Relaxed structures from a DFT study of an adlayer of atomic Cl on Si-terminated IrSi(011) (axes b < a < c)

They can include metastable forms and reference structures, such as a clean host or a free molecule. Learned potentials proposed many of the starting structures, and made any amorphous part.

A slab (Cl14Ir48Si48), relaxed in rev-vdW-DF2 with the first 48 atoms held:
110
Lattice="13.176 0 0 -5.5698 11.9409 0 0 0 22.5" pbc="T T F"
Si 6.923 2.416 6
Si -0.296 2.818 6
Si 2.237 5.401 6
Si 8.194 5.803 6
Si -2.449 8.386 6
Si 3.507 8.788 6
Si 6.04 11.371 6
Si -1.179 11.774 6
Ir 0.398 0.6 6.788
Ir 4.62 2.107 6.788
Ir 8.888 3.585 6.788
Ir -0.066 5.092 6.788
Ir 4.201 6.571 6.788
Ir 8.423 8.078 6.788
Ir -0.485 9.556 6.788
Ir 3.737 11.063 6.788
Ir 6.696 0.194 7.05
Ir 10.963 1.672 7.05
Ir 2.009 3.179 7.05
Ir 6.277 4.657 7.05
Ir -2.677 6.164 7.05
Ir 1.59 7.643 7.05
Ir 5.812 9.15 7.05
Ir -3.096 10.628 7.05
Si 2.703 0.961 7.837
Si 8.66 1.364 7.837
Si 11.193 3.947 7.837
Si 3.973 4.349 7.837
Si 6.506 6.932 7.837
Si -0.713 7.334 7.837
Si 1.82 9.917 7.837
Si 7.777 10.319 7.837
Si 12.434 0.724 8.916
Si 5.215 1.126 8.916
Si 7.747 3.709 8.916
Si 0.528 4.111 8.916
Si 3.061 6.694 8.916
Si 9.018 7.096 8.916
Si -1.625 9.68 8.916
Si 4.331 10.082 8.916
Ir 10.131 0.415 9.704
Ir 1.222 1.894 9.704
Ir 5.444 3.401 9.704
Ir 9.712 4.879 9.704
Ir 0.758 6.386 9.704
Ir 5.025 7.864 9.704
Ir -3.929 9.371 9.704
Ir 0.339 10.849 9.704
Ir -1.368 2.981 9.881
Ir 2.836 4.494 9.881
Ir 6.644 10.453 9.948
Ir 3.326 -0.001 9.991
Ir 7.527 1.528 9.993
Ir 7.111 5.971 9.966
Ir -1.834 7.492 9.982
Ir 2.438 8.965 9.998
Si 3.498 2.295 10.738
Si 9.532 2.663 10.712
Si -1.18 5.263 10.744
Si -4.527 11.604 10.744
Si 4.807 5.628 10.774
Si 7.325 8.252 10.764
Si 0.159 8.621 10.787
Si 2.617 11.268 10.758
Si 6.051 2.491 11.84
Si 8.621 5.079 11.825
Si 3.939 8.034 11.828
Si -3.27 8.507 11.84
Si -0.729 11.051 11.846
Si 0.125 2.107 11.898
Si 1.396 5.48 11.862
Si 5.212 11.452 11.858
Ir 10.977 1.816 12.447
Ir 2.132 3.279 12.481
Ir 6.779 0.289 12.639
Ir 6.337 4.758 12.578
Ir -2.607 6.265 12.588
Ir 1.654 7.737 12.622
Ir 5.896 9.236 12.559
Ir -0.524 4.318 12.745
Ir -3.029 10.765 12.66
Ir 7.486 11.796 12.716
Ir 4.142 1.372 12.846
Ir 8.387 2.838 12.79
Ir 7.974 7.349 12.839
Ir 3.273 10.268 12.771
Ir 3.743 5.844 12.867
Ir -0.951 8.822 12.852
Si 9.117 0.649 13.621
Si 1.798 1.081 13.619
Si 10.436 3.864 13.633
Si 8.108 9.633 13.649
Si 4.199 3.637 13.721
Si -0.376 6.565 13.667
Si 5.752 6.908 13.701
Si 1.055 9.915 13.697
Cl 5.526 0.656 14.73
Cl 7.16 3.76 14.69
Cl 9.363 6.58 14.712
Cl 2.482 6.77 14.746
Cl 4.658 9.56 14.676
Cl -2.193 9.798 14.754
Cl 9.231 0.618 15.681
Cl 1.496 1.275 15.652
Cl 10.65 3.752 15.682
Cl -0.502 6.564 15.734
Cl 7.911 9.784 15.702
Cl 4.108 3.656 15.784
Cl 5.853 6.804 15.766
Cl 1.164 9.826 15.761

A slab (Cl14Ir48Si48), relaxed in rev-vdW-DF2 with the first 48 atoms held:
110
Lattice="13.176 0 0 -5.5698 11.9409 0 0 0 22.5" pbc="T T F"
Si 6.923 2.416 6
Si -0.296 2.818 6
Si 2.237 5.401 6
Si 8.194 5.803 6
Si -2.449 8.386 6
Si 3.507 8.788 6
Si 6.04 11.371 6
Si -1.179 11.774 6
Ir 0.398 0.6 6.788
Ir 4.62 2.107 6.788
Ir 8.888 3.585 6.788
Ir -0.066 5.092 6.788
Ir 4.201 6.571 6.788
Ir 8.423 8.078 6.788
Ir -0.485 9.556 6.788
Ir 3.737 11.063 6.788
Ir 6.696 0.194 7.05
Ir 10.963 1.672 7.05
Ir 2.009 3.179 7.05
Ir 6.277 4.657 7.05
Ir -2.677 6.164 7.05
Ir 1.59 7.643 7.05
Ir 5.812 9.15 7.05
Ir -3.096 10.628 7.05
Si 2.703 0.961 7.837
Si 8.66 1.364 7.837
Si 11.193 3.947 7.837
Si 3.973 4.349 7.837
Si 6.506 6.932 7.837
Si -0.713 7.334 7.837
Si 1.82 9.917 7.837
Si 7.777 10.319 7.837
Si 12.434 0.724 8.916
Si 5.215 1.126 8.916
Si 7.747 3.709 8.916
Si 0.528 4.111 8.916
Si 3.061 6.694 8.916
Si 9.018 7.096 8.916
Si -1.625 9.68 8.916
Si 4.331 10.082 8.916
Ir 10.131 0.415 9.704
Ir 1.222 1.894 9.704
Ir 5.444 3.401 9.704
Ir 9.712 4.879 9.704
Ir 0.758 6.386 9.704
Ir 5.025 7.864 9.704
Ir -3.929 9.371 9.704
Ir 0.339 10.849 9.704
Ir 7.527 1.498 9.947
Ir 7.122 5.966 9.881
Ir -1.85 7.48 9.882
Ir 3.321 0.01 9.997
Ir -1.359 2.985 9.994
Ir 2.84 4.512 9.991
Ir 2.427 8.958 9.97
Ir 6.655 10.477 9.982
Si 9.532 2.649 10.743
Si -1.189 5.282 10.736
Si 4.845 5.648 10.711
Si 7.309 8.248 10.743
Si 3.501 2.312 10.757
Si 0.122 8.613 10.772
Si 2.637 11.241 10.761
Si -4.527 11.606 10.786
Si 0.154 2.09 11.847
Si 1.363 5.473 11.84
Si 3.934 8.06 11.825
Si -0.748 11.017 11.828
Si 5.216 11.489 11.84
Si 6.095 2.495 11.859
Si 8.614 5.09 11.898
Si -3.292 8.462 11.862
Ir 6.29 4.801 12.448
Ir -2.555 6.261 12.481
Ir 6.779 0.279 12.559
Ir 2.093 3.271 12.639
Ir 1.646 7.74 12.58
Ir 5.881 9.247 12.589
Ir -3.034 10.72 12.621
Ir 11.027 1.804 12.66
Ir 8.368 2.839 12.715
Ir 7.965 7.3 12.743
Ir 4.156 1.31 12.769
Ir -0.547 4.347 12.839
Ir 3.698 5.82 12.787
Ir 3.284 10.325 12.832
Ir 7.536 11.804 12.849
Ir -0.947 8.826 12.861
Si 8.99 0.673 13.645
Si 4.428 3.633 13.62
Si 10.287 4.064 13.619
Si 5.748 6.85 13.631
Si 1.937 0.956 13.694
Si -0.484 6.618 13.713
Si 8.113 9.548 13.665
Si 1.062 9.89 13.698
Cl 5.54 0.606 14.676
Cl 0.838 3.644 14.728
Cl 2.479 6.746 14.69
Cl 4.674 9.57 14.711
Cl -2.203 9.752 14.744
Cl 11.869 0.842 14.753
Cl 8.796 0.819 15.698
Cl 4.544 3.603 15.68
Cl 9.985 4.26 15.651
Cl 5.959 6.737 15.68
Cl 7.99 9.543 15.731
Cl 2.045 0.87 15.758
Cl -0.576 6.636 15.776
Cl 1.162 9.788 15.763

A slab (Cl14Ir48Si48), relaxed in rev-vdW-DF2 with the first 48 atoms held:
110
Lattice="13.176 0 0 -5.5698 11.9409 0 0 0 22.5" pbc="T T F"
Si 6.923 2.416 6
Si -0.296 2.818 6
Si 2.237 5.401 6
Si 8.194 5.803 6
Si -2.449 8.386 6
Si 3.507 8.788 6
Si 6.04 11.371 6
Si -1.179 11.774 6
Ir 0.398 0.6 6.788
Ir 4.62 2.107 6.788
Ir 8.888 3.585 6.788
Ir -0.066 5.092 6.788
Ir 4.201 6.571 6.788
Ir 8.423 8.078 6.788
Ir -0.485 9.556 6.788
Ir 3.737 11.063 6.788
Ir 6.696 0.194 7.05
Ir 10.963 1.672 7.05
Ir 2.009 3.179 7.05
Ir 6.277 4.657 7.05
Ir -2.677 6.164 7.05
Ir 1.59 7.643 7.05
Ir 5.812 9.15 7.05
Ir -3.096 10.628 7.05
Si 2.703 0.961 7.837
Si 8.66 1.364 7.837
Si 11.193 3.947 7.837
Si 3.973 4.349 7.837
Si 6.506 6.932 7.837
Si -0.713 7.334 7.837
Si 1.82 9.917 7.837
Si 7.777 10.319 7.837
Si 12.434 0.724 8.916
Si 5.215 1.126 8.916
Si 7.747 3.709 8.916
Si 0.528 4.111 8.916
Si 3.061 6.694 8.916
Si 9.018 7.096 8.916
Si -1.625 9.68 8.916
Si 4.331 10.082 8.916
Ir 10.131 0.415 9.704
Ir 1.222 1.894 9.704
Ir 5.444 3.401 9.704
Ir 9.712 4.879 9.704
Ir 0.758 6.386 9.704
Ir 5.025 7.864 9.704
Ir -3.929 9.371 9.704
Ir 0.339 10.849 9.704
Ir -1.365 2.987 9.902
Ir 2.842 4.49 9.944
Ir 2.438 8.958 9.902
Ir 6.645 10.461 9.945
Ir 3.327 0.009 9.983
Ir 7.532 1.516 9.995
Ir 7.13 5.979 9.983
Ir -1.841 7.486 9.995
Si 9.543 2.649 10.731
Si 4.844 5.628 10.748
Si 0.17 8.619 10.731
Si -4.529 11.599 10.748
Si 3.511 2.293 10.759
Si -1.171 5.264 10.759
Si 7.314 8.263 10.759
Si 2.633 11.234 10.759
Si 6.083 2.472 11.832
Si 8.659 5.062 11.842
Si -3.29 8.443 11.832
Si -0.714 11.032 11.842
Si 0.111 2.072 11.858
Si 1.403 5.498 11.863
Si 3.914 8.042 11.858
Si 5.207 11.468 11.863
Ir 10.985 1.813 12.503
Ir 2.088 3.269 12.547
Ir 1.611 7.783 12.503
Ir 5.891 9.239 12.547
Ir 6.784 0.278 12.644
Ir 6.334 4.743 12.591
Ir -2.589 6.248 12.644
Ir -3.039 10.714 12.591
Ir 3.697 5.825 12.743
Ir 7.5 11.795 12.742
Ir 4.151 1.329 12.815
Ir 8.408 2.834 12.807
Ir -0.522 4.314 12.8
Ir 7.954 7.299 12.815
Ir -0.965 8.804 12.807
Ir 3.281 10.284 12.8
Si 9.114 0.644 13.647
Si 4.288 3.62 13.628
Si -0.26 6.614 13.647
Si 8.091 9.591 13.628
Si 1.874 0.922 13.656
Si 10.448 3.885 13.689
Si 5.677 6.893 13.656
Si 1.075 9.855 13.689
Cl 5.558 0.653 14.736
Cl 0.862 3.58 14.682
Cl 7.185 3.776 14.695
Cl 9.361 6.623 14.736
Cl 4.666 9.55 14.682
Cl -2.188 9.746 14.695
Cl 9.235 0.622 15.707
Cl 1.936 0.815 15.722
Cl 4.107 3.732 15.684
Cl -0.138 6.593 15.707
Cl 5.74 6.787 15.722
Cl 7.91 9.702 15.684
Cl 10.538 3.822 15.751
Cl 1.165 9.791 15.752

A slab (Cl14Ir48Si48), relaxed in rev-vdW-DF2 with the first 48 atoms held:
110
Lattice="13.176 0 0 -5.5698 11.9409 0 0 0 22.5" pbc="T T F"
Si 6.923 2.416 6
Si -0.296 2.818 6
Si 2.237 5.401 6
Si 8.194 5.803 6
Si -2.449 8.386 6
Si 3.507 8.788 6
Si 6.04 11.371 6
Si -1.179 11.774 6
Ir 0.398 0.6 6.788
Ir 4.62 2.107 6.788
Ir 8.888 3.585 6.788
Ir -0.066 5.092 6.788
Ir 4.201 6.571 6.788
Ir 8.423 8.078 6.788
Ir -0.485 9.556 6.788
Ir 3.737 11.063 6.788
Ir 6.696 0.194 7.05
Ir 10.963 1.672 7.05
Ir 2.009 3.179 7.05
Ir 6.277 4.657 7.05
Ir -2.677 6.164 7.05
Ir 1.59 7.643 7.05
Ir 5.812 9.15 7.05
Ir -3.096 10.628 7.05
Si 2.703 0.961 7.837
Si 8.66 1.364 7.837
Si 11.193 3.947 7.837
Si 3.973 4.349 7.837
Si 6.506 6.932 7.837
Si -0.713 7.334 7.837
Si 1.82 9.917 7.837
Si 7.777 10.319 7.837
Si 12.434 0.724 8.916
Si 5.215 1.126 8.916
Si 7.747 3.709 8.916
Si 0.528 4.111 8.916
Si 3.061 6.694 8.916
Si 9.018 7.096 8.916
Si -1.625 9.68 8.916
Si 4.331 10.082 8.916
Ir 10.131 0.415 9.704
Ir 1.222 1.894 9.704
Ir 5.444 3.401 9.704
Ir 9.712 4.879 9.704
Ir 0.758 6.386 9.704
Ir 5.025 7.864 9.704
Ir -3.929 9.371 9.704
Ir 0.339 10.849 9.704
Ir 3.303 0.002 9.944
Ir 7.528 1.523 9.898
Ir 6.641 10.471 9.893
Ir -1.376 2.991 9.972
Ir 2.853 4.516 10.016
Ir 7.129 5.969 9.976
Ir -1.837 7.495 10.003
Ir 2.434 8.951 9.955
Si 7.297 8.268 10.737
Si 0.167 8.644 10.741
Si 2.597 11.263 10.731
Si 3.497 2.292 10.759
Si 9.501 2.648 10.781
Si -1.19 5.278 10.779
Si 4.865 5.648 10.768
Si -4.569 11.616 10.753
Si 0.138 2.104 11.826
Si 8.624 5.062 11.836
Si 1.374 5.501 11.841
Si -3.33 8.458 11.831
Si 6.092 2.527 11.874
Si 3.934 8.078 11.87
Si -0.742 11.089 11.859
Si 5.19 11.448 11.865
Ir 6.815 0.308 12.524
Ir 5.924 9.237 12.491
Ir -3.05 10.753 12.523
Ir 11.029 1.785 12.587
Ir 2.067 3.28 12.629
Ir 6.336 4.802 12.638
Ir -2.631 6.249 12.622
Ir 1.625 7.79 12.595
Ir -1.038 8.801 12.746
Ir 3.277 10.3 12.724
Ir 4.173 1.363 12.755
Ir -0.533 4.37 12.844
Ir 3.665 5.816 12.781
Ir 7.952 7.351 12.831
Ir 7.519 11.81 12.836
Ir 8.412 2.85 12.865
Si 1.928 0.955 13.636
Si 5.658 7.043 13.644
Si 0.978 10.017 13.582
Si 8.946 0.6 13.671
Si 4.315 3.612 13.669
Si 10.413 3.933 13.708
Si -0.403 6.655 13.678
Si 7.997 9.619 13.709
Cl -2.248 9.767 14.649
Cl 11.846 0.819 14.715
Cl 0.852 3.631 14.736
Cl 9.297 6.605 14.723
Cl 2.485 6.842 14.697
Cl 7.174 3.828 14.751
Cl 0.94 10.066 15.643
Cl 8.855 0.586 15.736
Cl 2.135 0.823 15.689
Cl 4.19 3.641 15.735
Cl -0.525 6.716 15.742
Cl 5.595 7.113 15.706
Cl 10.504 3.827 15.773
Cl 7.918 9.668 15.772

A slab (Cl16Ir48Si48), relaxed in rev-vdW-DF2 with the first 48 atoms held:
112
Lattice="13.176 0 0 -5.5698 11.9409 0 0 0 22.5" pbc="T T F"
Si 6.923 2.416 6
Si -0.296 2.818 6
Si 2.237 5.401 6
Si 8.194 5.803 6
Si -2.449 8.386 6
Si 3.507 8.788 6
Si 6.04 11.371 6
Si -1.179 11.774 6
Ir 0.398 0.6 6.788
Ir 4.62 2.107 6.788
Ir 8.888 3.585 6.788
Ir -0.066 5.092 6.788
Ir 4.201 6.571 6.788
Ir 8.423 8.078 6.788
Ir -0.485 9.556 6.788
Ir 3.737 11.063 6.788
Ir 6.696 0.194 7.05
Ir 10.963 1.672 7.05
Ir 2.009 3.179 7.05
Ir 6.277 4.657 7.05
Ir -2.677 6.164 7.05
Ir 1.59 7.643 7.05
Ir 5.812 9.15 7.05
Ir -3.096 10.628 7.05
Si 2.703 0.961 7.837
Si 8.66 1.364 7.837
Si 11.193 3.947 7.837
Si 3.973 4.349 7.837
Si 6.506 6.932 7.837
Si -0.713 7.334 7.837
Si 1.82 9.917 7.837
Si 7.777 10.319 7.837
Si 12.434 0.724 8.916
Si 5.215 1.126 8.916
Si 7.747 3.709 8.916
Si 0.528 4.111 8.916
Si 3.061 6.694 8.916
Si 9.018 7.096 8.916
Si -1.625 9.68 8.916
Si 4.331 10.082 8.916
Ir 10.131 0.415 9.704
Ir 1.222 1.894 9.704
Ir 5.444 3.401 9.704
Ir 9.712 4.879 9.704
Ir 0.758 6.386 9.704
Ir 5.025 7.864 9.704
Ir -3.929 9.371 9.704
Ir 0.339 10.849 9.704
Ir 3.312 0.003 9.961
Ir 7.534 1.51 9.961
Ir -1.375 2.987 9.961
Ir 2.848 4.495 9.962
Ir 7.115 5.973 9.962
Ir -1.839 7.481 9.962
Ir 2.429 8.959 9.961
Ir 6.65 10.465 9.96
Si 3.512 2.291 10.789
Si 9.523 2.659 10.789
Si -1.176 5.277 10.79
Si 4.838 5.644 10.789
Si 7.314 8.262 10.789
Si 0.151 8.629 10.789
Si 2.628 11.248 10.789
Si -4.536 11.613 10.791
Si 0.167 2.146 11.827
Si 6.118 2.551 11.827
Si 8.657 5.13 11.827
Si 1.432 5.535 11.827
Si 3.97 8.116 11.827
Si -3.255 8.521 11.827
Si -0.717 11.101 11.827
Si 5.236 11.507 11.827
Ir 6.787 0.353 12.611
Ir 11.069 1.822 12.614
Ir 2.1 3.338 12.612
Ir 6.382 4.807 12.613
Ir -2.586 6.323 12.612
Ir 1.696 7.793 12.612
Ir 5.904 9.31 12.612
Ir -2.991 10.778 12.612
Ir 4.185 1.44 12.875
Ir 8.468 2.909 12.875
Ir -0.501 4.426 12.876
Ir 3.78 5.894 12.875
Ir 7.988 7.41 12.875
Ir -0.906 8.879 12.875
Ir 3.302 10.396 12.875
Ir 7.586 11.866 12.877
Si 9.007 0.711 13.727
Si 1.965 1 13.729
Si 4.321 3.696 13.727
Si 10.454 3.985 13.727
Si -0.366 6.681 13.727
Si 5.768 6.971 13.727
Si 8.124 9.666 13.727
Si 1.082 9.955 13.727
Cl 5.568 0.671 14.741
Cl 11.871 0.854 14.743
Cl 0.882 3.655 14.742
Cl 7.186 3.837 14.742
Cl 9.371 6.642 14.742
Cl 2.499 6.822 14.742
Cl 4.685 9.627 14.742
Cl -2.186 9.806 14.742
Cl 8.865 0.734 15.79
Cl 2.047 0.882 15.792
Cl 4.181 3.72 15.79
Cl 10.534 3.869 15.791
Cl -0.507 6.705 15.791
Cl 5.848 6.853 15.791
Cl 7.984 9.689 15.791
Cl 1.163 9.838 15.79

A slab (Cl16Ir48Si48), relaxed in rev-vdW-DF2 with the first 48 atoms held:
112
Lattice="13.176 0 0 -5.5698 11.9409 0 0 0 22.5" pbc="T T F"
Si 6.923 2.416 6
Si -0.296 2.818 6
Si 2.237 5.401 6
Si 8.194 5.803 6
Si -2.449 8.386 6
Si 3.507 8.788 6
Si 6.04 11.371 6
Si -1.179 11.774 6
Ir 0.398 0.6 6.788
Ir 4.62 2.107 6.788
Ir 8.888 3.585 6.788
Ir -0.066 5.092 6.788
Ir 4.201 6.571 6.788
Ir 8.423 8.078 6.788
Ir -0.485 9.556 6.788
Ir 3.737 11.063 6.788
Ir 6.696 0.194 7.05
Ir 10.963 1.672 7.05
Ir 2.009 3.179 7.05
Ir 6.277 4.657 7.05
Ir -2.677 6.164 7.05
Ir 1.59 7.643 7.05
Ir 5.812 9.15 7.05
Ir -3.096 10.628 7.05
Si 2.703 0.961 7.837
Si 8.66 1.364 7.837
Si 11.193 3.947 7.837
Si 3.973 4.349 7.837
Si 6.506 6.932 7.837
Si -0.713 7.334 7.837
Si 1.82 9.917 7.837
Si 7.777 10.319 7.837
Si 12.434 0.724 8.916
Si 5.215 1.126 8.916
Si 7.747 3.709 8.916
Si 0.528 4.111 8.916
Si 3.061 6.694 8.916
Si 9.018 7.096 8.916
Si -1.625 9.68 8.916
Si 4.331 10.082 8.916
Ir 10.131 0.415 9.704
Ir 1.222 1.894 9.704
Ir 5.444 3.401 9.704
Ir 9.712 4.879 9.704
Ir 0.758 6.386 9.704
Ir 5.025 7.864 9.704
Ir -3.929 9.371 9.704
Ir 0.339 10.849 9.704
Ir 3.312 0.003 9.962
Ir 7.534 1.51 9.962
Ir -1.375 2.988 9.96
Ir 2.848 4.495 9.96
Ir 7.115 5.973 9.962
Ir -1.839 7.481 9.962
Ir 2.428 8.959 9.96
Ir 6.651 10.465 9.96
Si 3.512 2.292 10.792
Si 9.524 2.659 10.792
Si -1.174 5.277 10.793
Si 4.836 5.645 10.793
Si 7.315 8.263 10.792
Si 0.151 8.63 10.792
Si 2.629 11.247 10.793
Si -4.537 11.615 10.794
Si 0.171 2.153 11.828
Si 6.123 2.558 11.828
Si 8.66 5.137 11.828
Si 1.437 5.543 11.828
Si 3.974 8.123 11.828
Si -3.25 8.528 11.828
Si -0.712 11.108 11.828
Si 5.241 11.513 11.828
Ir 6.79 0.36 12.616
Ir 11.074 1.829 12.614
Ir 2.106 3.347 12.614
Ir 6.387 4.813 12.617
Ir -2.583 6.33 12.616
Ir 1.701 7.8 12.614
Ir 5.909 9.316 12.614
Ir -2.986 10.784 12.617
Ir 4.189 1.449 12.88
Ir 8.473 2.916 12.88
Ir -0.496 4.435 12.882
Ir 3.789 5.905 12.883
Ir 7.993 7.42 12.88
Ir -0.9 8.887 12.88
Ir 3.307 10.405 12.881
Ir 7.592 11.875 12.883
Si 9.011 0.718 13.732
Si 1.971 1.008 13.734
Si 4.325 3.705 13.731
Si 10.46 3.993 13.73
Si -0.362 6.689 13.732
Si 5.774 6.978 13.734
Si 8.128 9.675 13.731
Si 1.087 9.963 13.731
Cl 5.573 0.679 14.745
Cl 11.874 0.86 14.746
Cl 0.888 3.662 14.746
Cl 7.191 3.844 14.746
Cl 9.377 6.649 14.745
Cl 2.501 6.831 14.746
Cl 4.69 9.632 14.746
Cl -2.182 9.815 14.746
Cl 8.869 0.741 15.796
Cl 2.052 0.889 15.797
Cl 4.185 3.726 15.795
Cl 10.539 3.874 15.794
Cl -0.504 6.712 15.796
Cl 5.855 6.861 15.797
Cl 7.988 9.697 15.795
Cl 1.166 9.845 15.794

A slab (Cl18Ir48Si48), relaxed in rev-vdW-DF2 with the first 48 atoms held:
114
Lattice="13.176 0 0 -5.5698 11.9409 0 0 0 22.5" pbc="T T F"
Si 6.923 2.416 6
Si -0.296 2.818 6
Si 2.237 5.401 6
Si 8.194 5.803 6
Si -2.449 8.386 6
Si 3.507 8.788 6
Si 6.04 11.371 6
Si -1.179 11.774 6
Ir 0.398 0.6 6.788
Ir 4.62 2.107 6.788
Ir 8.888 3.585 6.788
Ir -0.066 5.092 6.788
Ir 4.201 6.571 6.788
Ir 8.423 8.078 6.788
Ir -0.485 9.556 6.788
Ir 3.737 11.063 6.788
Ir 6.696 0.194 7.05
Ir 10.963 1.672 7.05
Ir 2.009 3.179 7.05
Ir 6.277 4.657 7.05
Ir -2.677 6.164 7.05
Ir 1.59 7.643 7.05
Ir 5.812 9.15 7.05
Ir -3.096 10.628 7.05
Si 2.703 0.961 7.837
Si 8.66 1.364 7.837
Si 11.193 3.947 7.837
Si 3.973 4.349 7.837
Si 6.506 6.932 7.837
Si -0.713 7.334 7.837
Si 1.82 9.917 7.837
Si 7.777 10.319 7.837
Si 12.434 0.724 8.916
Si 5.215 1.126 8.916
Si 7.747 3.709 8.916
Si 0.528 4.111 8.916
Si 3.061 6.694 8.916
Si 9.018 7.096 8.916
Si -1.625 9.68 8.916
Si 4.331 10.082 8.916
Ir 10.131 0.415 9.704
Ir 1.222 1.894 9.704
Ir 5.444 3.401 9.704
Ir 9.712 4.879 9.704
Ir 0.758 6.386 9.704
Ir 5.025 7.864 9.704
Ir -3.929 9.371 9.704
Ir 0.339 10.849 9.704
Ir -1.383 2.969 9.93
Ir 2.827 4.494 9.94
Ir 7.11 5.953 9.901
Ir 2.415 8.931 9.93
Ir 6.629 10.441 9.946
Ir 3.33 0.015 9.972
Ir 7.521 1.495 9.952
Ir -1.85 7.45 9.972
Si 3.501 2.328 10.714
Si 9.515 2.645 10.714
Si 4.82 5.628 10.723
Si 7.316 8.225 10.747
Si -4.603 11.642 10.736
Si -1.183 5.245 10.779
Si 0.127 8.609 10.783
Si 2.628 11.198 10.757
Si 0.061 2.046 11.798
Si 5.979 2.367 11.812
Si 8.597 5.029 11.788
Si 1.322 5.324 11.83
Si 3.914 8.011 11.802
Si -3.232 8.354 11.829
Si -0.796 10.889 11.831
Si 5.167 11.383 11.802
Ir 6.337 4.676 12.386
Ir -3.219 10.579 12.378
Ir 6.747 0.19 12.463
Ir 10.919 1.72 12.508
Ir 2.064 3.101 12.55
Ir 1.637 7.604 12.484
Ir 5.861 9.197 12.55
Ir 4.132 1.198 12.599
Ir 8.332 2.768 12.74
Ir -2.664 6.174 12.65
Ir -0.604 4.24 12.835
Ir 3.747 5.747 12.849
Ir 7.942 7.311 12.826
Ir -0.909 8.716 12.94
Ir 3.228 10.243 12.866
Ir 7.473 11.822 12.882
Si 8.885 0.589 13.686
Si 10.283 3.849 13.673
Si 5.754 6.751 13.656
Si 8.095 9.568 13.668
Si -0.436 6.467 13.757
Si 1.092 9.649 14.008
Si 1.176 1.513 14.255
Si 3.36 3.892 14.335
Cl -2.692 11.657 14.361
Cl 7.083 3.847 14.569
Cl 2.501 6.763 14.591
Cl 11.528 0.473 14.66
Cl 9.253 6.538 14.718
Cl 4.63 9.413 14.675
Cl 0.434 11.611 14.74
Cl 4.59 2.204 14.798
Cl -0.104 3.192 15.001
Cl -1.835 8.941 15.162
Cl 10.154 3.756 15.738
Cl 5.831 6.666 15.731
Cl 8.061 9.616 15.73
Cl 8.739 0.696 15.762
Cl -0.365 6.231 15.807
Cl 1.471 9.116 16.014
Cl 2.959 4.296 16.327
Cl 1.432 1.167 16.352

A slab (Cl18Ir48Si48), relaxed in rev-vdW-DF2 with the first 48 atoms held:
114
Lattice="13.176 0 0 -5.5698 11.9409 0 0 0 22.5" pbc="T T F"
Si 6.923 2.416 6
Si -0.296 2.818 6
Si 2.237 5.401 6
Si 8.194 5.803 6
Si -2.449 8.386 6
Si 3.507 8.788 6
Si 6.04 11.371 6
Si -1.179 11.774 6
Ir 0.398 0.6 6.788
Ir 4.62 2.107 6.788
Ir 8.888 3.585 6.788
Ir -0.066 5.092 6.788
Ir 4.201 6.571 6.788
Ir 8.423 8.078 6.788
Ir -0.485 9.556 6.788
Ir 3.737 11.063 6.788
Ir 6.696 0.194 7.05
Ir 10.963 1.672 7.05
Ir 2.009 3.179 7.05
Ir 6.277 4.657 7.05
Ir -2.677 6.164 7.05
Ir 1.59 7.643 7.05
Ir 5.812 9.15 7.05
Ir -3.096 10.628 7.05
Si 2.703 0.961 7.837
Si 8.66 1.364 7.837
Si 11.193 3.947 7.837
Si 3.973 4.349 7.837
Si 6.506 6.932 7.837
Si -0.713 7.334 7.837
Si 1.82 9.917 7.837
Si 7.777 10.319 7.837
Si 12.434 0.724 8.916
Si 5.215 1.126 8.916
Si 7.747 3.709 8.916
Si 0.528 4.111 8.916
Si 3.061 6.694 8.916
Si 9.018 7.096 8.916
Si -1.625 9.68 8.916
Si 4.331 10.082 8.916
Ir 10.131 0.415 9.704
Ir 1.222 1.894 9.704
Ir 5.444 3.401 9.704
Ir 9.712 4.879 9.704
Ir 0.758 6.386 9.704
Ir 5.025 7.864 9.704
Ir -3.929 9.371 9.704
Ir 0.339 10.849 9.704
Ir -1.365 2.976 9.932
Ir 3.337 0.003 9.972
Ir 7.522 1.53 9.99
Ir 2.834 4.485 9.977
Ir 7.111 5.963 9.966
Ir -1.84 7.488 9.999
Ir 2.454 8.972 10.042
Ir 6.653 10.5 10.014
Si 9.527 2.663 10.716
Si 7.301 8.254 10.709
Si 0.173 8.612 10.72
Si -4.474 11.621 10.729
Si 3.483 2.295 10.762
Si -1.178 5.25 10.757
Si 4.822 5.617 10.774
Si 2.588 11.308 10.753
Si 0.095 2 11.836
Si 6.058 2.44 11.82
Si 8.601 5.019 11.813
Si 1.395 5.364 11.827
Si 3.893 7.916 11.832
Si -3.377 8.456 11.825
Si -0.755 11 11.831
Si 5.036 11.37 11.862
Ir 10.952 1.757 12.425
Ir 5.822 9.154 12.428
Ir 6.304 4.694 12.551
Ir -2.655 6.222 12.576
Ir 1.565 7.615 12.59
Ir 3.152 10.067 12.61
Ir -3.102 10.757 12.631
Ir 7.294 11.657 12.563
Ir 6.77 0.22 12.683
Ir 2.025 3.152 12.685
Ir -1.081 8.721 12.696
Ir 4.165 1.311 12.777
Ir 8.369 2.784 12.805
Ir -0.549 4.296 12.808
Ir 7.874 7.249 12.776
Ir 3.738 5.769 12.878
Si 10.375 3.932 13.602
Si -0.444 6.553 13.645
Si 8.033 9.545 13.565
Si 0.915 9.787 13.605
Si 4.27 3.56 13.676
Si 2.149 0.871 13.994
Si 5.78 6.65 13.996
Si 8.488 0.897 14.421
Cl 7.167 3.734 14.626
Cl 9.28 6.638 14.645
Cl -2.23 9.656 14.645
Cl 5.436 0.53 14.703
Cl 0.138 0.587 14.743
Cl 2.43 6.695 14.723
Cl 5.18 8.607 14.697
Cl 10.649 1.15 14.756
Cl 0.873 3.663 14.784
Cl 3.446 10.738 14.934
Cl 8.001 9.54 15.649
Cl 4.208 3.592 15.739
Cl 10.418 4.016 15.686
Cl -0.603 6.605 15.706
Cl 0.764 9.613 15.677
Cl 2.738 0.77 16.027
Cl 6.13 6.16 16.025
Cl 7.963 1.328 16.404
